Relaxed structures: Fm-3m TiC(100) on Fm-3m VH2(111)

5 cells of TiC(100) on 6 of VH2(111), with [011] along [10-1]; the film is strained by +0.5% and −3.3% in the plane and +0.8% along its normal. The learned potential PET-MAD placed the film on the substrate, for up to three pairs of terminations. DFT then relaxed up to 6 Å on each side of the interface, with the rest of the substrate held and the rest of the film rigid, and the same atoms of each slab alone.

The interface (30 C, 48 H, 30 Ti and 24 V atoms), relaxed in r2SCAN+rVV10:
132
Lattice="2.9569 0 0 0 15.3647 0 0 0 34.56" pbc="T T F"
H 0 1.697 6.747
H 1.479 4.258 6.747
H 0 6.819 6.747
H 1.479 9.38 6.747
H 0 11.94 6.747
H 1.479 14.501 6.747
V 1.479 2.552 7.515
V 0.001 5.113 7.515
V 1.479 7.674 7.515
V 0.001 10.235 7.515
V 1.479 12.795 7.515
V 0.001 15.356 7.515
H 1.477 0.845 8.041
H 2.956 3.406 8.041
H 1.477 5.967 8.041
H 2.956 8.527 8.041
H 1.477 11.088 8.041
H 2.956 13.649 8.041
H 1.477 2.558 9.255
H 2.955 5.119 9.255
H 1.477 7.68 9.255
H 2.955 10.241 9.255
H 1.477 12.802 9.255
H 2.955 15.362 9.255
V 1.476 0.852 9.863
V 2.954 3.413 9.863
V 1.476 5.974 9.863
V 2.954 8.535 9.863
V 1.476 11.096 9.863
V 2.954 13.656 9.863
H 2.954 1.705 10.455
H 1.476 4.265 10.455
H 2.954 6.826 10.455
H 1.476 9.387 10.455
H 2.954 11.948 10.455
H 1.476 14.509 10.455
H 1.469 5.96 11.638
H 1.492 0.826 11.689
H 0.002 3.359 11.652
H 2.935 8.568 11.662
H 1.446 11.121 11.678
H 2.95 13.656 11.701
V 1.477 4.227 12.2
V 2.943 6.841 12.201
V 0.015 1.686 12.304
V 1.453 9.412 12.266
V 2.917 11.947 12.319
V 1.477 14.498 12.35
H 0.002 5.106 12.683
H 1.459 7.686 12.779
H 1.484 2.549 12.883
H 2.939 10.234 12.89
H 1.423 12.785 12.984
H 0.026 15.36 12.984
H 1.569 4.332 13.925
H 2.83 6.826 13.933
H 0.006 1.826 14.112
H 1.532 9.231 14.054
H 2.807 11.812 14.146
H 1.559 14.483 14.178
V 0.123 5.2 14.436
V 1.323 7.502 14.573
V 1.404 2.779 14.726
V 0.108 10.02 14.702
V 0.315 0.144 14.897
V 1.195 12.651 14.923
H 1.634 5.806 15.142
H 2.875 3.669 15.21
H 2.788 8.279 15.2
H 1.582 10.898 15.239
H 2.751 13.712 15.245
H 1.746 1.124 15.259
C 0.757 6.397 16.803
C 0.704 0.181 16.99
C 0.863 3.229 16.977
Ti 2.222 4.801 17.04
C 0.721 9.499 16.98
C 0.85 12.533 16.983
Ti 2.259 1.718 17.135
Ti 2.285 7.957 17.085
Ti 2.248 10.995 17.129
Ti 2.268 14.041 17.148
C 2.257 4.839 19.142
Ti 0.774 0.214 19.243
C 2.261 1.751 19.207
Ti 0.788 3.294 19.204
Ti 0.775 6.367 19.216
C 2.252 7.898 19.171
Ti 0.77 9.443 19.224
C 2.252 10.98 19.214
Ti 0.784 12.51 19.247
C 2.26 14.044 19.22
C 0.775 6.364 21.345
C 0.778 0.222 21.377
Ti 2.256 1.76 21.381
C 0.78 3.298 21.358
Ti 2.255 4.827 21.375
Ti 2.255 7.901 21.379
C 0.774 9.434 21.365
Ti 2.257 10.972 21.387
C 0.778 12.51 21.38
Ti 2.256 14.048 21.392
Ti 0.777 0.22 23.544
Ti 0.777 3.293 23.544
Ti 0.777 6.366 23.544
Ti 0.777 9.439 23.544
Ti 0.777 12.512 23.544
C 2.256 1.755 23.553
C 2.256 4.828 23.553
C 2.256 7.901 23.553
C 2.256 10.973 23.553
C 2.256 14.046 23.553
C 0.776 0.218 25.72
Ti 2.255 1.756 25.7
C 0.776 3.291 25.72
Ti 2.255 4.829 25.7
C 0.776 6.364 25.72
Ti 2.255 7.902 25.7
C 0.776 9.437 25.72
Ti 2.255 10.975 25.7
C 0.776 12.51 25.72
Ti 2.255 14.048 25.7
Ti 0.776 0.219 27.805
Ti 0.776 3.292 27.805
Ti 0.776 6.365 27.805
Ti 0.776 9.438 27.805
Ti 0.776 12.511 27.805
C 2.255 1.755 27.912
C 2.255 4.828 27.912
C 2.255 7.901 27.912
C 2.255 10.974 27.912
C 2.255 14.047 27.912

The strained slab of Fm-3m TiC(100) alone (30 C and 30 Ti atoms), relaxed in r2SCAN+rVV10:
60
Lattice="2.9569 0 0 0 15.3647 0 0 0 24" pbc="T T F"
C 0.757 0.207 6.532
C 0.757 3.28 6.532
C 0.757 6.353 6.532
C 0.757 9.426 6.532
C 0.757 12.499 6.532
Ti 2.235 1.743 6.635
Ti 2.235 4.816 6.635
Ti 2.235 7.889 6.635
Ti 2.235 10.962 6.635
Ti 2.235 14.035 6.635
C 2.235 1.743 8.727
C 2.235 4.816 8.727
C 2.235 7.889 8.727
C 2.235 10.962 8.727
C 2.235 14.035 8.727
Ti 0.757 0.207 8.76
Ti 0.757 3.28 8.76
Ti 0.757 6.353 8.76
Ti 0.757 9.425 8.76
Ti 0.757 12.498 8.76
C 0.757 0.207 10.904
Ti 2.236 1.743 10.919
C 0.757 3.28 10.904
Ti 2.236 4.816 10.919
C 0.757 6.353 10.904
Ti 2.236 7.889 10.919
C 0.757 9.425 10.904
Ti 2.236 10.962 10.919
C 0.757 12.498 10.904
Ti 2.236 14.035 10.919
Ti 0.757 0.207 13.083
C 2.236 1.742 13.093
Ti 0.757 3.28 13.083
C 2.236 4.815 13.093
Ti 0.757 6.353 13.083
C 2.236 7.888 13.093
Ti 0.757 9.426 13.083
C 2.236 10.961 13.093
Ti 0.757 12.499 13.083
C 2.236 14.034 13.093
Ti 2.235 1.743 15.24
Ti 2.235 4.816 15.24
Ti 2.235 7.889 15.24
Ti 2.235 10.962 15.24
Ti 2.235 14.035 15.24
C 0.756 0.205 15.26
C 0.756 3.278 15.26
C 0.756 6.351 15.26
C 0.756 9.424 15.26
C 0.756 12.497 15.26
Ti 0.756 0.206 17.344
Ti 0.756 3.279 17.344
Ti 0.756 6.352 17.344
Ti 0.756 9.425 17.344
Ti 0.756 12.498 17.344
C 2.235 1.742 17.452
C 2.235 4.815 17.452
C 2.235 7.888 17.452
C 2.235 10.961 17.452
C 2.235 14.034 17.452
